Relaxed structures: P4/mmm TiAl(110) on Fm-3m Co2FeGa(100)

1 cell of TiAl(110) on 1 of Co2FeGa(100), with [001] along [011]; the film is strained by +0.7% and −1.6% in the plane and +0.5% along its normal. The learned potential PET-MAD placed the film on the substrate, for up to three pairs of terminations. DFT then relaxed up to 6 Å on each side of the interface, with the rest of the substrate held and the rest of the film rigid, and the same atoms of each slab alone.

The strained slab of P4/mmm TiAl(110) alone (6 Al and 6 Ti atoms), relaxed in r2SCAN+rVV10:
12
Lattice="3.9973 0 0 0 3.9973 0 0 0 23.04" pbc="T T F"
Ti 0.003 0.008 6.59
Al 2.002 2.006 6.575
Al 2.002 0.008 8.494
Ti 0.003 2.006 8.559
Ti 0.003 0.008 10.525
Al 2.002 2.006 10.515
Al 2.001 0.008 12.503
Ti 0.004 2.006 12.501
Ti 0.002 0.007 14.477
Al 2.001 2.006 14.516
Al 1.998 0.006 16.456
Ti 3.997 2.003 16.46

The interface (6 Al, 10 Co, 5 Fe, 5 Ga and 6 Ti atoms), relaxed in r2SCAN+rVV10:
32
Lattice="3.9973 0 0 0 3.9973 0 0 0 38.4" pbc="T T F"
Co 1.999 0 7.048
Co 0 1.999 7.048
Fe 0 0 8.461
Ga 1.999 1.999 8.461
Co 1.999 0 9.875
Co 0 1.999 9.875
Ga 0 0 11.288
Fe 1.999 1.999 11.288
Co 1.999 0 12.701
Co 0 1.999 12.701
Fe 0 0 14.114
Ga 1.999 1.999 14.114
Co 1.999 0 15.535
Co 0 1.998 15.521
Fe 1.999 1.998 16.926
Ga 0.001 3.997 16.931
Co 0.001 1.998 18.38
Co 2 3.997 18.358
Ga 1.999 1.998 19.725
Fe 0.001 3.996 19.751
Al 2 3.996 21.515
Ti 0.001 1.997 21.555
Al 2 1.997 23.516
Ti 0.001 3.996 23.517
Ti 0.002 1.997 25.509
Al 2 3.995 25.496
Al 1.999 1.997 27.496
Ti 0.002 3.995 27.494
Ti 0 1.996 29.47
Al 1.999 3.995 29.509
Al 1.996 1.995 31.449
Ti 3.995 3.992 31.453
